Relaxed structures: Pm-3m NdZn(110) on Cmcm YBO3(100)

3 cells of NdZn(110) on 1 of YBO3(100), with [1-11] along [010]; the film is strained by +3.1% and −1.5% in the plane and −0.6% along its normal. The learned potential PET-MAD placed the film on the substrate, for up to three pairs of terminations. DFT then relaxed up to 6 Å on each side of the interface, with the rest of the substrate held and the rest of the film rigid, and the same atoms of each slab alone.

The interface (24 B, 15 Nd, 72 O, 24 Y and 15 Zn atoms), relaxed in r2SCAN+rVV10:
150
Lattice="6.5191 0 0 0 8.8158 0 0 0 48" pbc="T T F"
O 4.481 5.329 6.949
O 4.48 7.894 6.949
O 2.041 0.922 6.95
O 2.041 3.487 6.952
Y -0.001 0 7.28
Y 0.003 4.41 7.279
B 1.791 2.205 7.516
B 4.728 6.612 7.514
O 0.221 2.204 7.691
O 6.301 6.612 7.69
Y 3.259 0 8.744
Y 3.26 4.408 8.747
O 2.461 2.203 8.893
O 4.06 6.611 8.891
O 5.298 0.928 8.983
B 5.988 2.205 8.987
O 5.303 3.486 8.985
O 1.223 5.336 8.985
B 0.532 6.613 8.988
O 1.217 7.893 8.986
O 0.357 2.203 10.163
O 6.162 6.61 10.163
B 1.883 2.203 10.289
B 4.636 6.611 10.289
Y 0 0 10.909
O 2.224 0.961 10.913
O 2.225 3.446 10.911
Y 0 4.407 10.909
O 4.294 5.369 10.912
O 4.295 7.854 10.911
O 5.487 0.953 12.61
O 5.487 3.455 12.61
O 1.032 5.361 12.61
O 1.032 7.862 12.61
Y 3.26 0 12.667
Y 3.26 4.408 12.667
B 5.127 2.204 13.228
B 1.392 6.612 13.228
O 3.627 2.204 13.364
O 2.892 6.612 13.364
Y 0 0 14.594
O 2.052 0.935 14.594
B 2.76 2.204 14.594
O 5.753 2.204 14.594
O 2.052 3.472 14.594
Y 0 4.408 14.594
O 4.467 5.343 14.594
O 0.766 6.612 14.594
B 3.759 6.612 14.594
O 4.467 7.88 14.594
O 3.627 2.204 15.825
O 2.892 6.612 15.825
B 5.127 2.204 15.96
B 1.392 6.612 15.96
Y 3.26 0 16.521
Y 3.26 4.408 16.521
O 5.487 0.953 16.578
O 5.487 3.455 16.578
O 1.032 5.361 16.578
O 1.032 7.862 16.578
Y 0 0 18.322
O 2.228 0.953 18.264
O 2.228 3.455 18.264
Y 0 4.408 18.322
O 4.291 5.361 18.264
O 4.291 7.862 18.264
B 1.868 2.204 18.883
B 4.651 6.612 18.883
O 0.368 2.204 19.018
O 6.152 6.612 19.018
Y 3.26 0 20.248
O 5.312 0.935 20.248
O 2.494 2.204 20.248
B 6.02 2.204 20.248
O 5.312 3.472 20.248
Y 3.26 4.408 20.248
O 1.207 5.343 20.248
B 0.499 6.612 20.248
O 4.026 6.612 20.248
O 1.207 7.88 20.248
O 0.368 2.204 21.479
O 6.152 6.612 21.479
B 1.868 2.204 21.614
B 4.651 6.612 21.614
Y 0 0 22.176
O 2.228 0.953 22.233
O 2.228 3.455 22.233
Y 0 4.408 22.176
O 4.291 5.361 22.233
O 4.291 7.862 22.233
O 5.485 0.957 23.922
O 5.513 3.453 23.934
O 1.016 5.372 23.921
Y 3.263 0.007 23.955
Y 3.259 4.414 23.962
O 1.013 7.868 23.961
B 5.141 2.201 24.534
B 1.379 6.612 24.543
O 3.63 2.22 24.649
O 2.89 6.61 24.645
B 3.775 6.592 25.849
O 4.485 7.866 25.847
O 2.041 0.979 25.864
O 5.753 2.197 25.919
B 2.756 2.251 25.861
O 2.05 3.514 25.868
Y 0.001 4.398 25.925
O 4.483 5.33 25.858
O 0.777 6.575 25.94
Y 0.006 8.808 26.025
O 3.602 2.273 27.082
O 2.936 6.574 27.072
B 5.096 2.221 27.266
B 1.443 6.601 27.277
Y 3.254 0.018 27.617
Y 3.299 4.435 27.803
O 5.366 0.967 27.906
O 5.472 3.467 27.916
O 1.159 7.87 27.888
O 1.129 5.386 28.012
Nd 0.025 4.288 29.932
Zn 4.656 6.877 30.086
Zn 1.95 1.663 30.167
Nd 4.968 1.038 30.334
Nd 1.645 7.43 30.273
Zn 3.29 4.236 30.76
Zn 3.264 8.707 32.694
Zn 5.147 2.902 32.802
Zn 1.332 5.685 32.838
Nd 1.98 2.754 32.94
Nd 4.527 5.846 32.906
Nd 0.027 8.696 33.124
Zn 1.084 1.35 35.467
Nd 4.344 1.35 35.467
Zn 3.257 4.288 35.467
Nd 6.517 4.288 35.467
Nd 2.171 7.227 35.467
Zn 5.431 7.227 35.467
Nd 2.169 2.81 38.046
Nd 4.342 5.748 38.046
Nd 6.515 8.687 38.046
Zn 5.435 2.817 38.286
Zn 1.089 5.755 38.286
Zn 3.262 8.694 38.286
Zn 1.105 1.335 40.612
Zn 3.278 4.273 40.612
Zn 5.451 7.212 40.612
Nd 4.36 1.336 40.828
Nd 0.014 4.274 40.828
Nd 2.187 7.213 40.828

The slab of Cmcm YBO3(100) alone (24 B, 72 O and 24 Y atoms), relaxed in r2SCAN+rVV10:
120
Lattice="6.5191 0 0 0 8.8158 0 0 0 34.56" pbc="T T F"
O 2.041 0.922 6.808
O 2.041 3.487 6.81
O 4.481 5.329 6.807
O 4.48 7.894 6.807
Y -0.001 0 7.137
Y 0.003 4.41 7.137
B 1.791 2.205 7.374
B 4.728 6.612 7.371
O 0.221 2.204 7.549
O 6.301 6.612 7.548
Y 3.259 0 8.602
Y 3.26 4.408 8.605
O 4.06 6.611 8.749
O 5.298 0.928 8.841
O 2.461 2.203 8.751
B 5.988 2.205 8.845
O 5.303 3.486 8.842
O 1.223 5.336 8.843
B 0.532 6.613 8.846
O 1.217 7.893 8.844
O 0.357 2.203 10.021
O 6.162 6.61 10.021
B 1.883 2.203 10.147
B 4.636 6.611 10.147
Y 0 0 10.767
O 2.224 0.961 10.771
O 2.225 3.446 10.768
Y 0 4.407 10.767
O 4.294 5.369 10.77
O 4.295 7.854 10.769
Y 3.26 0 12.525
O 5.487 0.953 12.468
O 5.487 3.455 12.468
Y 3.26 4.408 12.525
O 1.032 5.361 12.468
O 1.032 7.862 12.468
B 5.127 2.204 13.086
B 1.392 6.612 13.086
O 3.627 2.204 13.222
O 2.892 6.612 13.222
Y 0 0 14.452
O 2.052 0.935 14.452
B 2.76 2.204 14.452
O 5.753 2.204 14.452
O 2.052 3.472 14.452
Y 0 4.408 14.452
O 4.467 5.343 14.452
O 0.766 6.612 14.452
B 3.759 6.612 14.452
O 4.467 7.88 14.452
O 3.627 2.204 15.683
O 2.892 6.612 15.683
B 5.127 2.204 15.818
B 1.392 6.612 15.818
Y 3.26 0 16.379
O 5.487 0.953 16.436
O 5.487 3.455 16.436
Y 3.26 4.408 16.379
O 1.032 5.361 16.436
O 1.032 7.862 16.436
O 2.228 0.953 18.122
O 2.228 3.455 18.122
O 4.291 5.361 18.122
O 4.291 7.862 18.122
Y 0 0 18.179
Y 0 4.408 18.179
B 1.868 2.204 18.741
B 4.651 6.612 18.741
O 0.368 2.204 18.876
O 6.152 6.612 18.876
Y 3.26 0 20.106
O 5.312 0.935 20.106
O 2.494 2.204 20.106
B 6.02 2.204 20.106
O 5.312 3.472 20.106
Y 3.26 4.408 20.106
O 1.207 5.343 20.106
B 0.499 6.612 20.106
O 4.026 6.612 20.106
O 1.207 7.88 20.106
O 0.368 2.204 21.337
O 6.152 6.612 21.337
B 1.868 2.204 21.472
B 4.651 6.612 21.472
Y 0 0 22.033
Y 0 4.408 22.033
O 2.228 0.953 22.09
O 2.228 3.455 22.09
O 4.291 5.361 22.09
O 4.291 7.862 22.09
Y 3.26 0 23.794
O 5.486 0.959 23.786
O 5.486 3.449 23.786
Y 3.26 4.408 23.794
O 1.033 5.367 23.786
O 1.033 7.857 23.787
B 5.149 2.204 24.407
B 1.37 6.612 24.407
O 3.619 2.204 24.534
O 2.901 6.612 24.533
O 2.044 0.926 25.716
B 2.736 2.204 25.712
O 2.044 3.483 25.716
O 4.476 5.334 25.716
B 3.784 6.612 25.712
O 4.475 7.891 25.716
O 5.726 2.204 25.8
O 0.792 6.612 25.8
Y 0 0 25.938
Y 0 4.408 25.939
O 3.491 2.204 26.999
O 3.028 6.612 27
B 5.061 2.204 27.184
B 1.459 6.612 27.183
Y 3.26 0 27.427
Y 3.26 4.408 27.427
O 5.312 0.919 27.745
O 5.313 3.489 27.745
O 1.208 5.327 27.745
O 1.207 7.897 27.745

The strained slab of Pm-3m NdZn(110) alone (15 Nd and 15 Zn atoms), relaxed in r2SCAN+rVV10:
30
Lattice="6.5191 0 0 0 8.8158 0 0 0 24" pbc="T T F"
Nd 4.521 1.229 6.916
Nd 0.181 4.168 6.916
Nd 2.353 7.106 6.916
Zn 1.262 1.227 7.026
Zn 3.442 4.169 7.026
Zn 5.612 7.106 7.024
Zn 5.606 2.701 9.359
Zn 1.264 5.641 9.362
Zn 3.431 8.578 9.363
Nd 2.347 2.701 9.478
Nd 4.523 5.64 9.479
Nd 0.172 8.578 9.479
Zn 1.26 1.234 11.991
Nd 4.519 1.234 11.991
Nd 0.173 4.172 11.991
Zn 3.433 4.172 11.991
Nd 2.346 7.111 11.991
Zn 5.606 7.111 11.991
Nd 2.344 2.693 14.57
Nd 4.517 5.632 14.57
Nd 0.171 8.571 14.57
Zn 5.611 2.701 14.81
Zn 1.264 5.639 14.81
Zn 3.438 8.578 14.81
Zn 1.28 1.218 17.136
Zn 3.453 4.157 17.136
Zn 5.626 7.096 17.136
Nd 4.535 1.22 17.352
Nd 0.189 4.158 17.352
Nd 2.362 7.097 17.352
